Relaxed structures: Fm-3m LiH(100) on I4/mmm K2MgH4(001)

2 cells of LiH(100) on 1 of K2MgH4(001), with [010] along [010]; the film is strained by −0.1% and −0.1% in the plane and +0.2% along its normal. The learned potential PET-MAD placed the film on the substrate, for up to three pairs of terminations. DFT then relaxed up to 6 Å on each side of the interface, with the rest of the substrate held and the rest of the film rigid, and the same atoms of each slab alone.

The interface (30 H, 6 K, 18 Li and 3 Mg atoms), relaxed in r2SCAN+rVV10:
57
Lattice="3.9862 0 0 0 3.9862 0 0 0 50.4" pbc="T T F"
K 1.99 1.988 7.409
H 3.979 3.982 7.373
Mg 3.985 0 9.348
H 1.991 0.004 9.363
H 0.003 1.993 9.367
K 1.987 1.989 11.284
H 3.983 3.985 11.351
K 0 0 14.103
H 1.993 1.993 14.053
H 1.993 0 16.052
H 0 1.993 16.052
Mg 1.993 1.993 16.052
K 0 0 18.001
H 1.993 1.993 18.051
H 3.982 3.97 20.731
K 1.989 1.978 20.783
H 3.982 1.976 22.714
H 1.988 3.969 22.714
Mg 3.982 3.97 22.716
K 1.988 1.976 24.613
H 3.981 3.969 24.712
Li 3.978 3.97 26.797
H 3.977 1.977 27.085
H 1.984 3.97 27.086
Li 1.983 1.978 27.388
H 1.983 1.977 29.19
Li 3.976 1.977 29.158
Li 1.983 3.97 29.158
H 3.977 3.97 29.171
Li 3.976 3.97 31.142
Li 1.983 1.977 31.167
H 3.976 1.977 31.156
H 1.983 3.97 31.156
H 1.983 1.977 33.152
Li 3.976 1.977 33.152
Li 1.983 3.97 33.152
H 3.976 3.97 33.152
Li 1.983 1.977 35.151
H 3.976 1.977 35.151
H 1.983 3.97 35.151
Li 3.976 3.97 35.151
H 1.983 1.977 37.15
Li 3.976 1.977 37.15
Li 1.983 3.97 37.15
H 3.976 3.97 37.15
Li 1.983 1.977 39.15
H 3.976 1.977 39.15
H 1.983 3.97 39.15
Li 3.976 3.97 39.15
H 1.986 1.978 41.129
Li 3.977 1.977 41.132
Li 1.984 3.97 41.132
H 3.979 3.971 41.129
Li 1.987 1.976 43.053
H 3.98 1.977 43.116
H 1.987 3.97 43.116
Li 3.98 3.97 43.053

The strained slab of Fm-3m LiH(100) alone (18 H and 18 Li atoms), relaxed in r2SCAN+rVV10:
36
Lattice="3.9862 0 0 0 3.9862 0 0 0 30.24" pbc="T T F"
H 3.975 1.974 7.144
H 1.982 3.967 7.144
Li 1.982 1.973 7.192
Li 3.975 3.967 7.192
H 1.981 1.974 9.138
Li 3.974 1.973 9.134
Li 1.981 3.967 9.134
H 3.974 3.967 9.138
Li 1.98 1.973 11.121
H 3.973 1.973 11.123
H 1.98 3.966 11.123
Li 3.973 3.966 11.121
H 1.979 1.973 13.103
Li 3.972 1.973 13.103
Li 1.979 3.966 13.103
H 3.972 3.966 13.103
Li 1.979 1.973 15.103
H 3.972 1.973 15.103
H 1.979 3.966 15.103
Li 3.972 3.966 15.103
H 1.979 1.973 17.102
Li 3.972 1.973 17.102
Li 1.979 3.966 17.102
H 3.972 3.966 17.102
Li 1.979 1.973 19.101
H 3.972 1.973 19.101
H 1.979 3.966 19.101
Li 3.972 3.966 19.101
H 1.982 1.974 21.081
Li 3.973 1.974 21.084
Li 1.98 3.967 21.084
H 3.975 3.967 21.081
Li 1.982 1.973 23.004
Li 3.975 3.966 23.004
H 3.976 1.973 23.068
H 1.983 3.966 23.068
